Relaxed structures: Fm-3m Cu(111) on R-3m PtTe(0001)

7 cells of Cu(111) on 3 of PtTe(0001), with [2-31] along [10-10]; the film is strained by +2.7% and +2.7% in the plane and −1.8% along its normal. The learned potential PET-MAD placed the film on the substrate, for up to three pairs of terminations. DFT then relaxed up to 6 Å on each side of the interface, with the rest of the substrate held and the rest of the film rigid, and the same atoms of each slab alone.

The interface (Cu42Pt12Te12), relaxed in r2SCAN+rVV10:
66
Lattice="0 6.8589 0 -5.94 -3.4294 0 0 0 38.4" pbc="T T F"
Te -3.966 -0.003 7.688
Te -0.006 -0.003 7.688
Te -1.986 3.427 7.688
Pt -1.985 -1.146 8.923
Pt -3.965 2.284 8.923
Pt -0.005 2.284 8.923
Pt -3.964 -2.288 10.41
Pt -1.984 1.142 10.41
Pt -0.004 4.571 10.41
Te -3.964 0 11.663
Te -0.004 0 11.663
Te -1.984 3.43 11.663
Te -5.925 -1.146 14.444
Te -3.946 2.283 14.428
Te -1.967 5.713 14.394
Pt -1.971 1.129 15.661
Pt -3.936 4.576 15.661
Pt 0 4.579 15.661
Pt -5.926 -3.419 17.126
Pt -3.967 0 17.128
Pt -1.968 3.419 17.127
Te -1.97 5.715 18.32
Te -3.95 2.283 18.427
Te -5.93 -1.145 18.458
Cu -4.516 -1.624 20.748
Cu -3.655 0.822 20.706
Cu -5.359 2.771 20.705
Cu -2.819 3.268 20.706
Cu -1.108 1.31 20.753
Cu -0.268 3.75 20.751
Cu -1.962 5.715 20.801
Cu -3.393 -0.632 22.737
Cu -0.811 -0.161 22.74
Cu -5.084 1.307 22.726
Cu -2.526 1.794 22.726
Cu -4.229 3.766 22.724
Cu -1.694 4.225 22.739
Cu -5.926 -1.141 22.767
Cu -2.238 0.328 24.745
Cu -3.94 2.29 24.734
Cu -3.095 4.745 24.744
Cu -0.55 5.223 24.745
Cu -5.63 -2.614 24.755
Cu -4.79 -0.155 24.754
Cu -1.4 2.775 24.755
Cu -4.507 -1.628 26.76
Cu -3.658 0.821 26.76
Cu -1.112 1.311 26.76
Cu -5.355 2.781 26.76
Cu -2.809 3.271 26.76
Cu -0.264 3.761 26.76
Cu -1.961 5.721 26.76
Cu -5.913 -1.138 28.76
Cu -3.367 -0.648 28.76
Cu -0.822 -0.158 28.76
Cu -5.064 1.312 28.76
Cu -2.519 1.802 28.76
Cu -4.216 3.762 28.76
Cu -1.67 4.252 28.76
Cu -5.631 -2.607 30.746
Cu -4.782 -0.158 30.746
Cu -2.237 0.332 30.746
Cu -3.934 2.292 30.746
Cu -1.388 2.782 30.746
Cu -3.085 4.741 30.746
Cu -0.54 5.231 30.746

The strained slab of Fm-3m Cu(111) alone (Cu42), relaxed in r2SCAN+rVV10:
42
Lattice="0 6.8589 0 -5.94 -3.4294 0 0 0 23.04" pbc="T T F"
Cu -4.51 -1.631 6.536
Cu -3.662 0.819 6.536
Cu -1.116 1.309 6.536
Cu -5.359 2.779 6.536
Cu -2.813 3.268 6.536
Cu -0.268 3.758 6.536
Cu -1.965 5.718 6.536
Cu -5.925 -1.14 8.522
Cu -3.38 -0.65 8.522
Cu -0.834 -0.16 8.522
Cu -5.077 1.31 8.522
Cu -2.531 1.8 8.522
Cu -4.228 3.759 8.522
Cu -1.682 4.249 8.522
Cu -5.643 -2.608 10.519
Cu -4.795 -0.158 10.519
Cu -2.249 0.332 10.519
Cu -3.946 2.292 10.519
Cu -1.401 2.782 10.519
Cu -3.098 4.741 10.519
Cu -0.552 5.231 10.519
Cu -4.513 -1.627 12.518
Cu -3.665 0.823 12.518
Cu -1.119 1.313 12.518
Cu -5.362 2.782 12.518
Cu -2.816 3.272 12.518
Cu -0.27 3.762 12.518
Cu -1.967 5.722 12.518
Cu -5.919 -1.136 14.517
Cu -3.374 -0.646 14.517
Cu -0.828 -0.156 14.517
Cu -5.071 1.313 14.517
Cu -2.525 1.803 14.517
Cu -4.222 3.763 14.517
Cu -1.677 4.253 14.517
Cu -5.638 -2.606 16.504
Cu -4.789 -0.156 16.504
Cu -2.243 0.334 16.504
Cu -3.94 2.293 16.504
Cu -1.395 2.783 16.504
Cu -3.092 4.743 16.504
Cu -0.546 5.233 16.504
